Relaxed structures from a DFT study of the aqueous equilibrium [Fe(H2O)6]²⁺ + C6H4O2²⁻ ⇌ [Fe(C6H4O2)(H2O)4] + 2 H2O; ligand, in any protonation state: catecholate

They can include metastable forms and fragments. Learned potentials proposed many of the starting structures.

A dissolved species (6 C, 1 Fe, 14 H and 7 O atoms, quintet), relaxed in B3LYP-D4 in a continuum of water:
28
pbc="F F F"
Fe -1.082 1.19 -0.426
O 1.623 0.513 1.165
C 1.582 -0.807 0.927
C 2.613 -1.652 1.381
C 2.606 -3.035 1.152
C 1.543 -3.609 0.45
C 0.504 -2.791 -0.014
C 0.488 -1.4 0.203
O -0.534 -0.671 -0.259
H 3.439 -1.189 1.93
H 3.428 -3.654 1.523
H 1.516 -4.685 0.259
H -0.336 -3.227 -0.565
O -0.68 1.482 1.775
O -1.588 1.134 -2.583
O -1.628 3.318 -0.45
O -3.233 0.894 -0.036
O 0.963 1.935 -0.847
H 0.266 1.112 1.682
H -0.577 2.411 2.03
H -0.824 1.067 -3.177
H -2.177 0.41 -2.848
H -0.988 3.888 -0.908
H -2.489 3.527 -0.846
H -3.693 0.266 -0.616
H -3.446 0.608 0.867
H 1.331 1.592 -1.675
H 1.374 1.372 -0.095

A dissolved species (6 C, 1 Fe, 10 H and 5 O atoms, quintet), relaxed in B3LYP-D4 in a continuum of water:
22
pbc="F F F"
Fe -1.182 -0.693 -1.476
O -1.099 0.605 0.028
C -0.119 0.536 0.926
C -0.035 1.388 2.043
C 1.019 1.274 2.959
C 2.015 0.309 2.782
C 1.955 -0.553 1.676
C 0.906 -0.434 0.773
O 0.762 -1.232 -0.342
H -0.814 2.143 2.179
H 1.058 1.95 3.818
H 2.837 0.219 3.496
H 2.72 -1.318 1.512
O -1.753 -2.481 -1.887
O 0.021 0.123 -3.073
O -2.919 0.312 -2.396
H -1.255 -3.183 -1.446
H 0.965 0.247 -2.883
H -3.58 0.662 -1.778
H -0.274 0.951 -3.484
H -2.709 1.052 -2.989
H 1.48 -1.877 -0.438

A dissolved species (6 C, 1 Fe, 12 H and 6 O atoms, quintet), relaxed in B3LYP-D4 in a continuum of water:
25
pbc="F F F"
Fe -1.885 -0.522 -0.085
O -0.065 -1.003 0.515
C 1.013 -0.227 0.375
C 1.67 -0.003 -0.848
C 2.795 0.832 -0.915
C 3.28 1.456 0.237
C 2.638 1.249 1.468
C 1.52 0.422 1.531
O 0.865 0.213 2.715
H 1.284 -0.496 -1.744
H 3.291 0.992 -1.876
H 4.157 2.107 0.188
H 2.998 1.731 2.38
O -1.278 1.632 -0.527
O -1.881 -0.815 -2.228
O -3.573 0.135 0.589
O -2.42 -2.711 0.089
H 0.123 -0.389 2.509
H -1.225 2.171 0.279
H -0.38 1.664 -0.898
H -1.638 -1.698 -2.551
H -1.35 -0.194 -2.752
H -4.179 -0.554 0.893
H -3.256 -2.951 -0.341
H -2.504 -3.041 0.998

A dissolved species (6 C, 1 Fe, 14 H and 7 O atoms, quintet), relaxed in B3LYP-D4 in a continuum of water:
28
pbc="F F F"
Fe -1.116 0.044 -1.588
O 0.223 0.761 -0.295
C 0.751 0.512 0.891
C 0.888 1.528 1.864
C 1.475 1.289 3.11
C 1.95 0.014 3.433
C 1.824 -1.017 2.494
C 1.238 -0.776 1.253
O 1.093 -1.79 0.32
H 0.52 2.525 1.606
H 1.562 2.107 3.831
H 2.412 -0.184 4.403
H 2.183 -2.026 2.719
O 0.642 -1.251 -2.388
O -2.659 1.449 -0.581
O -0.537 1.688 -3.043
O -1.659 -1.619 -0.075
O -2.453 -0.719 -2.804
H -3.298 1.832 -1.203
H 0.98 -1.546 -1.516
H -0.71 2.583 -2.709
H -2.132 -2.339 -0.52
H -2.445 -0.33 -3.689
H -0.77 -1.977 0.123
H 0.33 -2.057 -2.826
H -2.216 2.213 -0.178
H 1.517 -2.604 0.635
H 0.408 1.687 -3.267

A dissolved species (6 C, 1 Fe, 12 H and 6 O atoms, quintet), relaxed in B3LYP-D4 in a continuum of water:
25
pbc="F F F"
Fe -0.572 -0.154 1.248
O 1.121 0.57 0.349
C 1.076 0.462 -0.981
C 2.114 0.875 -1.83
C 2.007 0.737 -3.226
C 0.854 0.182 -3.785
C -0.198 -0.24 -2.952
C -0.112 -0.112 -1.557
O -1.076 -0.496 -0.717
H 3.014 1.309 -1.383
H 2.83 1.066 -3.868
H 0.763 0.072 -4.87
H -1.106 -0.676 -3.382
O 0.123 0.286 3.308
O -2.42 -1.034 2.054
O -1.664 1.785 1.41
O 0.244 -2.202 1.693
H -2.307 -1.827 2.603
H 0.822 -0.303 3.634
H -2.631 1.741 1.336
H -0.073 -2.875 1.068
H 0.462 1.184 3.45
H 1.211 -2.238 1.626
H -1.497 2.328 2.198
H -2.985 -0.44 2.574

A dissolved species (6 C, 1 Fe, 10 H and 5 O atoms, quintet), relaxed in B3LYP-D4 in a continuum of water:
22
pbc="F F F"
Fe 1.371 0.722 0.369
O 0.584 -0.33 -1.099
C -0.694 -0.683 -0.869
C -1.469 -1.396 -1.793
C -2.801 -1.739 -1.501
C -3.362 -1.366 -0.276
C -2.598 -0.651 0.662
C -1.265 -0.298 0.391
O -0.488 0.376 1.239
H -1.017 -1.681 -2.748
H -3.392 -2.295 -2.234
H -4.398 -1.628 -0.041
H -3.032 -0.356 1.623
O 1.313 2.843 0.53
O 3.327 1.027 -0.584
O 2.493 0.053 2.06
H 3.885 0.239 -0.684
H 0.708 3.228 1.184
H 2.022 -0.488 2.714
H 3.353 -0.377 1.925
H 3.321 1.447 -1.459
H 2.137 3.353 0.592

A dissolved species (6 C, 1 Fe, 12 H and 6 O atoms, quintet), relaxed in B3LYP-D4 in a continuum of water:
25
pbc="F F F"
Fe -0.331 -0.947 -1.576
O -1.151 2.029 -0.245
C -0.342 1.635 0.79
C -0.562 2.201 2.051
C 0.259 1.887 3.141
C 1.313 0.985 2.966
C 1.541 0.414 1.71
C 0.739 0.724 0.591
O 0.99 0.197 -0.607
H -1.395 2.9 2.164
H 0.069 2.342 4.116
H 1.962 0.723 3.806
H 2.367 -0.289 1.562
O 0.031 -3.002 -1.971
O -1.937 0.105 -1.915
O -1.104 -1.751 0.374
O 0.739 -0.521 -3.462
H 0.722 -3.255 -2.605
H 0.107 -3.622 -1.228
H -1.376 1.291 -0.891
H -2.014 0.459 -2.813
H -1.888 -2.319 0.309
H -1.329 -1.08 1.039
H 1.429 0.157 -3.383
H 1.16 -1.263 -3.925

A dissolved species (6 C, 1 Fe, 8 H and 4 O atoms, quintet), relaxed in B3LYP-D4 in a continuum of water:
19
pbc="F F F"
Fe -0.174 0.692 1.748
O -0.227 -1.098 0.926
C -0.034 -1.018 -0.403
C -0.014 -2.133 -1.251
C 0.191 -1.974 -2.632
C 0.376 -0.697 -3.171
C 0.359 0.431 -2.333
C 0.158 0.289 -0.955
O 0.134 1.324 -0.095
H -0.161 -3.127 -0.819
H 0.204 -2.853 -3.281
H 0.536 -0.571 -4.245
H 0.504 1.434 -2.745
O 0.871 0.454 3.547
O -1.472 2.093 2.622
H -2.266 2.335 2.116
H 0.393 0.555 4.388
H -1.086 2.933 2.926
H 1.71 0.931 3.656

A dissolved species (6 C, 1 Fe, 12 H and 6 O atoms, quintet), relaxed in B3LYP-D4 in a continuum of water:
25
pbc="F F F"
Fe 0.003 -1.736 0.416
O 0.428 -0.338 -1.443
C 0.271 0.985 -1.092
C 0.51 2.044 -1.96
C 0.321 3.362 -1.518
C -0.109 3.592 -0.207
C -0.348 2.52 0.663
C -0.163 1.187 0.246
O -0.373 0.143 1.037
H 0.846 1.833 -2.98
H 0.508 4.196 -2.198
H -0.259 4.615 0.148
H -0.681 2.698 1.689
O 0.473 -3.396 -0.494
O -0.504 -2.544 2.437
O 2.17 -1.495 1.114
O -2.201 -1.923 -0.233
H 0.776 -0.444 -2.342
H -0.256 -3.815 -0.971
H 0.048 -2.2 3.158
H -1.417 -2.377 2.72
H 2.674 -2.322 1.057
H 2.656 -0.873 0.55
H -2.676 -1.101 -0.03
H -2.696 -2.614 0.235

A dissolved species (6 C, 1 Fe, 12 H and 6 O atoms, quintet), relaxed in B3LYP-D4 in a continuum of water:
25
pbc="F F F"
Fe -0.647 1.016 -1.382
O 0.719 0.955 1.387
C 0.624 -0.373 1.543
C 1.205 -1.008 2.659
C 1.126 -2.392 2.861
C 0.45 -3.186 1.931
C -0.138 -2.583 0.811
C -0.07 -1.196 0.588
O -0.66 -0.678 -0.502
H 1.731 -0.376 3.381
H 1.592 -2.841 3.743
H 0.376 -4.268 2.069
H -0.671 -3.19 0.073
O -2.326 1.847 -2.361
O 0.075 0.529 -3.365
O 1.277 1.835 -0.925
O -1.382 2.094 0.426
H -2.814 2.567 -1.928
H -2.296 2.068 -3.306
H 0.935 0.89 -3.633
H -0.507 0.638 -4.134
H 1.246 1.477 0.039
H 2.026 1.407 -1.368
H -0.614 1.713 0.973
H -1.254 3.055 0.418

A dissolved species (6 C, 1 Fe, 10 H and 5 O atoms, quintet), relaxed in B3LYP-D4 in a continuum of water:
22
pbc="F F F"
Fe -1.183 -0.696 -1.477
O -1.103 0.594 0.033
C -0.117 0.53 0.926
C -0.027 1.389 2.036
C 1.034 1.284 2.945
C 2.029 0.318 2.769
C 1.962 -0.552 1.67
C 0.906 -0.44 0.772
O 0.756 -1.247 -0.336
H -0.807 2.144 2.172
H 1.079 1.966 3.798
H 2.857 0.235 3.477
H 2.726 -1.318 1.506
O -1.739 -2.48 -1.922
O 0.021 0.141 -3.062
O -2.925 0.303 -2.397
H -1.26 -3.187 -1.469
H 0.964 0.269 -2.866
H -3.641 0.542 -1.786
H -0.276 0.972 -3.466
H -2.731 1.118 -2.887
H 1.478 -1.886 -0.436

A dissolved species with 12 outer waters (6 C, 1 Fe, 36 H and 18 O atoms, quintet), relaxed in B3LYP-D4 in a continuum of water:
61
pbc="F F F"
Fe -0.326 0.007 1.025
O 1.44 0.653 0.126
C 1.419 0.546 -1.216
C 2.397 1.115 -2.043
C 2.314 0.986 -3.44
C 1.252 0.285 -4.015
C 0.266 -0.291 -3.197
C 0.33 -0.163 -1.804
O -0.582 -0.696 -0.971
H 3.225 1.661 -1.583
H 3.085 1.437 -4.071
H 1.183 0.18 -5.101
H -0.569 -0.843 -3.636
O 0.181 0.712 3.022
O -2.276 -0.575 1.725
O -1.28 2.005 0.569
O 0.385 -1.925 1.836
H -2.519 -1.532 1.612
H 1.05 0.339 3.291
H -2.251 1.897 0.448
H 0.533 -2.558 1.103
H 0.231 1.694 3.072
H 1.234 -1.783 2.307
H -1.134 2.614 1.321
H -2.982 -0.056 1.279
O -3.1 -0.619 -1.832
H -2.141 -0.656 -1.547
H -3.43 -1.528 -1.664
O -1.613 -4.621 -2.146
H -0.922 -4.17 -1.597
H -1.595 -5.548 -1.864
O 0.191 -3.206 -0.652
H 1.05 -3.253 -1.097
H -0.136 -2.27 -0.818
O -0.009 3.472 -1.483
H -0.497 2.936 -0.819
H 0.547 2.822 -1.944
O 2.464 -0.809 3.298
H 2.992 -1.097 4.056
H 3.102 -0.443 2.626
O 1.914 3.205 0.73
H 1.75 2.232 0.553
H 1.488 3.636 -0.035
O 4.594 2.904 1.241
H 4.785 3.306 2.101
H 3.657 3.151 1.044
O -3.767 -3.274 -1.221
H -4.602 -3.705 -1.459
H -3.046 -3.832 -1.618
O 3.835 0.18 1.222
H 2.959 0.336 0.771
H 4.211 1.083 1.312
O -2.92 -3.171 1.381
H -3.619 -3.467 1.982
H -3.308 -3.247 0.474
O -3.803 1.056 0.121
H -3.673 0.457 -0.669
H -4.722 1.361 0.104
O 0 3.398 2.62
H 0.762 3.486 1.99
H 0.002 4.188 3.18
